Relaxed structures: C2/m AlNbO4(001) on P42/nmc ZrO2(101)

2 cells of AlNbO4(001) on 2 of ZrO2(101), with [010] along [010]; the film is strained by +4.5% and −4.2% in the plane and +0.1% along its normal. The learned potential PET-MAD placed the film on the substrate, for up to three pairs of terminations. DFT then relaxed up to 6 Å on each side of the interface, with the rest of the substrate held and the rest of the film rigid, and the same atoms of each slab alone.

The strained slab of C2/m AlNbO4(001) alone (12 Al, 12 Nb and 48 O atoms), relaxed in r2SCAN+rVV10:
72
Lattice="3.5958 0 0 0 12.6463 0 0 0 30.24" pbc="T T F"
O 0.9 1.414 6.731
O 2.697 7.737 6.731
O 2.698 3.737 6.775
O 0.9 5.419 6.808
O 0.9 10.06 6.775
O 2.698 11.742 6.808
Al 0.9 3.246 7.031
Al 2.698 9.569 7.031
Nb 2.698 5.971 7.29
Nb 0.9 12.295 7.29
O 0.9 3.215 8.829
O 2.698 9.539 8.829
O 2.697 6.063 9.083
O 0.9 12.386 9.083
Nb 0.9 3.33 10.613
Nb 2.698 9.653 10.613
O 2.698 3.957 10.825
O 0.9 10.28 10.825
Al 2.698 5.99 10.932
Al 0.9 12.313 10.932
O 0.9 1.535 11.183
O 0.9 5.571 11.159
O 2.698 7.859 11.183
O 2.698 11.894 11.159
O 0.901 3.53 12.885
O 2.697 5.836 12.916
O 2.699 9.853 12.885
O 0.899 12.159 12.916
Al 0.9 5.397 13.127
Al 2.698 11.721 13.127
O 2.699 1.131 13.306
O 0.901 7.454 13.306
Nb 0.901 1.76 13.507
Nb 2.699 8.083 13.507
O 0.897 5.239 14.951
O 2.695 11.562 14.951
O 0.901 1.913 15.296
O 2.699 8.236 15.296
Nb 0.898 5.396 16.739
Nb 2.696 11.719 16.739
O 2.695 6.018 16.942
O 0.897 12.341 16.942
Al 0.898 1.759 17.12
Al 2.696 8.082 17.12
O 2.697 1.313 17.327
O 0.899 7.637 17.327
O 0.9 3.625 17.363
O 2.697 9.948 17.363
O 0.899 1.577 19.083
O 0.899 5.615 19.069
O 2.697 7.9 19.083
O 2.697 11.938 19.069
Al 2.697 1.157 19.312
Al 0.899 7.48 19.312
O 2.697 3.197 19.423
O 0.899 9.52 19.423
Nb 0.898 3.824 19.635
Nb 2.696 10.147 19.635
O 2.695 1.082 21.163
O 0.897 7.405 21.163
O 0.899 3.939 21.419
O 2.696 10.262 21.419
Nb 2.694 1.176 22.956
Nb 0.896 7.499 22.956
Al 0.897 3.906 23.213
Al 2.695 10.229 23.213
O 0.897 1.73 23.432
O 2.695 8.053 23.432
O 2.696 3.416 23.474
O 0.896 5.733 23.518
O 0.898 9.739 23.474
O 2.694 12.056 23.518
